Relaxed surfaces of KSbSeS (Cc)

Miller indices refer to the conventional cell with roughly a = 13.7 Å, b = 6.3 Å, c = 6.2 Å, beta = 112.0°. A slab's termination, or an adsorbate's site, needn't be the most stable one. Unless it was free, the lattice is the bulk crystal's, which may come from another functional.

A (100) slab (6 K, 6 S, 6 Sb and 6 Se atoms), relaxed in r2SCAN+rVV10 with the first 8 atoms held:
24
Lattice="6.1931 0 0 0 6.2785 0 0 0 31.7003" pbc="T T F"
K 2.322 1.543 14.196
K 5.418 4.735 14.196
S 5.416 1.608 14.738
S 2.319 4.67 14.738
Sb 5.324 1.743 17.075
Sb 2.227 4.536 17.075
Se 2.691 1.961 17.504
Se 5.788 4.317 17.504
K 2.794 1.591 7.852
K 5.89 4.687 7.852
S 5.88 1.536 8.198
S 2.783 4.742 8.198
Sb 5.8 1.429 10.58
Sb 2.703 4.849 10.58
Se 3.191 1.186 11.001
Se 0.095 5.093 11.001
K 2.068 1.625 20.764
K 5.164 4.654 20.764
S 5.155 1.492 21.1
S 2.058 4.786 21.1
Sb 5.094 1.392 23.461
Sb 1.998 4.887 23.461
Se 2.519 1.144 24.022
Se 5.616 5.134 24.022

A (110) slab (6 K, 6 S, 6 Sb and 6 Se atoms), relaxed in r2SCAN+rVV10 with the first 8 atoms held:
24
Lattice="6.1931 0 0 3.8553 7.1429 0 0 0 30.7929" pbc="T T F"
K 2.322 0.568 13.42
S 5.416 0.11 13.717
Sb 2.986 5.213 14.864
Se 6.547 4.924 15.249
K 5.418 1.971 16.287
S 2.319 1.456 16.467
Se 3.45 5.959 17.366
Sb 6.082 6.441 17.373
K 6.19 4.902 7.89
S 3.083 4.463 8.021
Sb 2.995 2.469 9.264
Se 6.577 2.16 9.626
K 9.296 6.351 10.691
S 6.196 5.822 10.832
Se 3.458 3.23 11.753
Sb 6.101 3.681 11.788
K 2.345 3.306 19.139
S 5.436 2.851 19.393
Sb 5.364 0.713 20.386
Se 2.724 0.339 20.663
K 5.454 4.551 22.133
S 2.345 3.984 22.218
Se 5.847 1.196 22.92
Sb 2.256 1.754 22.894

A (310) slab (8 K, 8 S, 8 Sb and 8 Se atoms), relaxed in r2SCAN+rVV10 with the first 12 atoms held:
32
Lattice="6.1931 0 0 3.8553 11.3956 0 0 0 30.461" pbc="T T F"
K 5.418 2.115 13.112
S 2.319 1.756 13.523
Sb 9.179 9.416 13.807
Se 6.547 9.355 14.284
K 2.322 4.666 14.85
S 5.416 4.415 15.335
Sb 2.227 0.329 15.379
Se 9.643 11.303 15.611
K 5.418 7.304 16.647
S 8.512 6.945 17.058
Sb 5.324 3.21 17.342
Se 2.691 3.148 17.819
K 6.159 5.599 7.943
S 3.051 5.384 8.215
K 3.064 8.278 9.663
S 6.15 7.987 9.928
Sb 2.969 4.267 10.303
Se 6.566 4.212 10.794
K 6.178 10.872 11.451
S 9.264 10.613 11.743
Sb 6.065 6.619 11.866
Se 3.443 6.17 12.072
K 8.674 9.87 18.46
S 5.569 9.807 18.669
Sb 2.213 5.536 18.936
Se 5.787 5.051 19.158
K 1.807 1.129 20.401
S 4.897 0.716 20.623
Sb 5.57 8.42 20.61
Se 3.002 8.168 21.186
Sb 8.669 10.52 22.347
Se 6.067 10.066 22.582
